Relaxed structures: P3121 Se(10-10) on I4/mmm Bi2O2Se(112)

5 cells of Se(10-10) on 3 of Bi2O2Se(112), with [1-21-3] along [11-1]; the film is strained by +3.3% and −1.5% in the plane and −1.1% along its normal. The learned potential PET-MAD placed the film on the substrate, for up to three pairs of terminations. DFT then relaxed up to 6 Å on each side of the interface, with the rest of the substrate held and the rest of the film rigid, and the same atoms of each slab alone.

The interface (Bi54O54Se117), relaxed in r2SCAN+rVV10:
225
Lattice="0 6.7008 0 -16.4805 0 0 0 0 57.6" pbc="T T F"
Bi -13.736 0.804 7.118
Bi -8.242 0.804 7.118
Bi -2.749 0.804 7.118
Se -10.995 2.231 7.479
Se -5.501 2.231 7.479
Se -0.007 2.231 7.479
O -15.046 5.794 7.456
O -12.426 5.794 7.455
O -9.552 5.794 7.456
O -6.933 5.794 7.455
O -4.059 5.794 7.456
O -1.439 5.794 7.455
Bi -13.737 4.15 8.09
Bi -8.243 4.15 8.09
Bi -2.75 4.15 8.09
Bi -10.989 6.309 9.042
Bi -5.495 6.309 9.042
Bi -0.002 6.309 9.042
Se -13.735 1.183 9.843
Se -8.241 1.183 9.843
Se -2.748 1.183 9.843
O -15.085 4.517 9.861
O -12.387 4.517 9.858
O -9.591 4.517 9.861
O -6.894 4.517 9.858
O -4.098 4.517 9.861
O -1.4 4.517 9.858
Bi -10.986 2.854 10.544
Bi -5.492 2.854 10.544
Bi 0.001 2.854 10.544
Bi -13.734 5.119 11.64
Bi -8.24 5.119 11.64
Bi -2.747 5.119 11.64
Se -10.987 0.055 12.375
Se -5.494 0.055 12.375
Se 0 0.055 12.375
O -15.107 3.405 12.375
O -12.36 3.405 12.375
O -9.614 3.405 12.375
O -6.867 3.405 12.375
O -4.12 3.405 12.375
O -1.373 3.405 12.375
Bi -13.734 1.692 13.111
Bi -8.24 1.692 13.111
Bi -2.747 1.692 13.111
Bi -10.987 3.993 14.145
Bi -5.494 3.993 14.145
Bi 0 3.993 14.145
O -15.107 2.279 14.881
O -12.36 2.279 14.881
O -9.614 2.279 14.881
O -6.867 2.279 14.881
O -4.12 2.279 14.881
O -1.373 2.279 14.881
Se -13.734 5.63 14.881
Se -8.24 5.63 14.881
Se -2.747 5.63 14.881
Bi -10.987 0.566 15.616
Bi -5.494 0.566 15.616
Bi 0 0.566 15.616
Bi -13.734 2.867 16.65
Bi -8.24 2.867 16.65
Bi -2.747 2.867 16.65
O -15.107 1.153 17.386
O -12.36 1.153 17.386
O -9.614 1.153 17.386
O -6.867 1.153 17.386
O -4.12 1.153 17.386
O -1.373 1.153 17.386
Se -10.987 4.504 17.386
Se -5.494 4.504 17.386
Se 0 4.504 17.386
Bi -13.734 6.141 18.122
Bi -8.24 6.141 18.122
Bi -2.747 6.141 18.122
Bi -10.987 1.741 19.156
Bi -5.494 1.741 19.156
Bi 0 1.741 19.156
O -15.107 0.027 19.892
O -12.36 0.027 19.892
O -9.614 0.027 19.892
O -6.867 0.027 19.892
O -4.12 0.027 19.892
O -1.373 0.027 19.892
Se -13.734 3.378 19.892
Se -8.24 3.378 19.892
Se -2.747 3.378 19.892
Bi -10.987 5.015 20.627
Bi -5.494 5.015 20.627
Bi 0 5.015 20.627
Bi -13.734 0.615 21.661
Bi -8.24 0.615 21.661
Bi -2.747 0.615 21.661
Se -10.987 2.252 22.397
Se -5.494 2.252 22.397
Se 0 2.252 22.397
O -15.107 5.602 22.397
O -12.36 5.602 22.397
O -9.614 5.602 22.397
O -6.867 5.602 22.397
O -4.12 5.602 22.397
O -1.373 5.602 22.397
Bi -13.727 3.935 23.122
Bi -8.236 3.933 23.127
Bi -2.761 3.928 23.116
Bi -10.975 6.172 24.245
Bi -0.008 6.175 24.217
Bi -5.49 6.167 24.255
Se -13.722 1.106 24.935
Se -8.245 1.102 24.949
Se -2.764 1.091 24.946
O -15.082 4.515 24.91
O -12.386 4.513 24.922
O -9.592 4.499 24.924
O -6.89 4.49 24.921
O -4.096 4.483 24.913
O -1.397 4.504 24.902
Bi -11.001 2.741 25.733
Bi -5.522 2.719 25.747
Bi -0.019 2.734 25.698
Bi -13.758 4.893 26.678
Bi -8.231 4.881 26.705
Bi -2.76 4.868 26.676
Se -5.48 0.004 27.297
Se -0.038 0.091 27.289
O -12.456 3.242 27.302
O -6.946 3.215 27.341
O -4.087 3.226 27.331
O -1.456 3.199 27.268
O -15.08 3.251 27.309
Se -10.98 0.096 27.387
O -9.581 3.244 27.351
Bi -13.791 1.548 27.694
Bi -8.317 1.534 27.72
Bi -2.781 1.532 27.716
Se -5.456 1.54 30.118
Se -11.95 2.753 30.171
Se -9.012 5.375 30.18
Se -15.568 6.553 30.246
Se -2.378 4.061 30.305
Se -15.54 2.146 30.961
Se -5.604 3.754 31.042
Se -12.236 4.951 31.039
Se -8.922 0.906 31.057
Se -2.334 6.342 31.059
Se -4.555 0.115 31.846
Se -7.85 4.044 31.801
Se -11.118 1.344 31.921
Se -1.233 2.679 31.877
Se -14.425 5.253 31.965
Se -7.287 0.002 33.861
Se -13.87 1.345 33.853
Se -3.977 2.71 33.853
Se -10.589 4.023 33.861
Se -0.686 5.371 33.85
Se -0.672 0.924 34.685
Se -7.268 2.266 34.673
Se -13.846 3.585 34.734
Se -3.961 4.965 34.687
Se -10.558 6.276 34.7
Se -12.776 0.006 35.515
Se -2.888 1.346 35.515
Se -9.48 2.686 35.515
Se -16.072 4.026 35.515
Se -6.184 5.367 35.515
Se -5.628 1.337 37.519
Se -12.22 2.677 37.519
Se -2.332 4.017 37.519
Se -8.924 5.358 37.519
Se -15.516 6.698 37.519
Se -8.947 0.901 38.356
Se -15.539 2.241 38.356
Se -5.651 3.582 38.356
Se -12.243 4.922 38.356
Se -2.354 6.262 38.356
Se -4.535 0.006 39.21
Se -11.128 1.346 39.21
Se -1.239 2.686 39.21
Se -7.832 4.026 39.21
Se -14.424 5.367 39.21
Se -13.868 1.337 41.214
Se -3.98 2.677 41.214
Se -10.572 4.017 41.214
Se -0.684 5.358 41.214
Se -7.276 6.698 41.214
Se -0.706 0.901 42.051
Se -7.299 2.241 42.051
Se -13.891 3.582 42.051
Se -4.003 4.922 42.051
Se -10.595 6.262 42.051
Se -12.776 0.006 42.905
Se -2.888 1.346 42.905
Se -9.48 2.686 42.905
Se -16.072 4.026 42.905
Se -6.184 5.367 42.905
Se -5.628 1.337 44.909
Se -12.22 2.677 44.909
Se -2.332 4.017 44.909
Se -8.924 5.358 44.909
Se -15.516 6.698 44.909
Se -8.947 0.901 45.746
Se -15.539 2.241 45.746
Se -5.651 3.582 45.746
Se -12.243 4.922 45.746
Se -2.354 6.262 45.746
Se -4.542 0.016 46.583
Se -11.134 1.356 46.583
Se -1.246 2.696 46.583
Se -7.838 4.036 46.583
Se -14.431 5.376 46.583
Se -7.344 0.057 48.715
Se -13.937 1.397 48.715
Se -4.048 2.738 48.715
Se -10.64 4.078 48.715
Se -0.752 5.418 48.715
Se -0.755 0.939 49.617
Se -7.347 2.279 49.617
Se -13.94 3.619 49.617
Se -4.051 4.959 49.617
Se -10.644 6.299 49.617
Se -12.82 0.086 50.38
Se -2.932 1.426 50.38
Se -9.524 2.767 50.38
Se -16.116 4.107 50.38
Se -6.228 5.447 50.38

The strained slab of P3121 Se(10-10) alone (Se90), relaxed in r2SCAN+rVV10:
90
Lattice="0 6.7008 0 -16.4805 0 0 0 0 33.6" pbc="T T F"
Se -15.486 0.006 6.752
Se -5.598 1.347 6.753
Se -12.19 2.687 6.752
Se -2.301 4.027 6.752
Se -8.894 5.368 6.752
Se -8.923 0.905 7.548
Se -15.515 2.245 7.548
Se -5.627 3.585 7.548
Se -12.219 4.925 7.548
Se -2.33 6.265 7.548
Se -11.135 1.339 8.414
Se -1.247 2.68 8.413
Se -7.839 4.02 8.413
Se -14.432 5.36 8.413
Se -4.543 6.7 8.413
Se -7.301 0.026 10.43
Se -13.893 1.366 10.429
Se -4.005 2.707 10.43
Se -10.597 4.046 10.429
Se -0.709 5.387 10.43
Se -0.693 0.94 11.26
Se -7.285 2.28 11.26
Se -13.877 3.62 11.26
Se -3.989 4.96 11.26
Se -10.581 6.3 11.26
Se -12.797 0.031 12.094
Se -2.909 1.371 12.094
Se -9.501 2.712 12.094
Se -16.094 4.052 12.094
Se -6.205 5.392 12.094
Se -15.538 0.022 14.098
Se -5.65 1.363 14.098
Se -12.242 2.703 14.098
Se -2.354 4.043 14.098
Se -8.946 5.383 14.098
Se -8.968 0.927 14.936
Se -15.56 2.267 14.936
Se -5.672 3.607 14.936
Se -12.264 4.947 14.936
Se -2.376 6.287 14.936
Se -4.557 0.031 15.789
Se -11.149 1.371 15.789
Se -1.261 2.712 15.789
Se -7.853 4.052 15.789
Se -14.445 5.392 15.789
Se -7.298 0.022 17.793
Se -13.89 1.363 17.793
Se -4.002 2.703 17.793
Se -10.594 4.043 17.793
Se -0.706 5.383 17.793
Se -0.728 0.927 18.631
Se -7.32 2.267 18.631
Se -13.912 3.607 18.631
Se -4.024 4.947 18.631
Se -10.616 6.287 18.631
Se -12.797 0.031 19.484
Se -2.909 1.371 19.484
Se -9.501 2.712 19.484
Se -16.094 4.052 19.484
Se -6.205 5.392 19.484
Se -15.538 0.022 21.488
Se -5.65 1.363 21.488
Se -12.242 2.703 21.488
Se -2.354 4.043 21.488
Se -8.946 5.383 21.488
Se -8.968 0.927 22.325
Se -15.56 2.267 22.325
Se -5.672 3.607 22.325
Se -12.264 4.947 22.325
Se -2.376 6.287 22.325
Se -4.564 0.041 23.162
Se -11.156 1.381 23.162
Se -1.268 2.721 23.162
Se -7.86 4.061 23.162
Se -14.452 5.402 23.162
Se -7.366 0.083 25.294
Se -13.958 1.423 25.294
Se -4.07 2.763 25.294
Se -10.662 4.103 25.294
Se -0.774 5.443 25.294
Se -0.777 0.964 26.196
Se -7.369 2.304 26.196
Se -13.961 3.644 26.196
Se -4.073 4.984 26.196
Se -10.665 6.325 26.196
Se -12.842 0.112 26.959
Se -2.953 1.452 26.959
Se -9.546 2.792 26.959
Se -16.138 4.132 26.959
Se -6.249 5.472 26.959
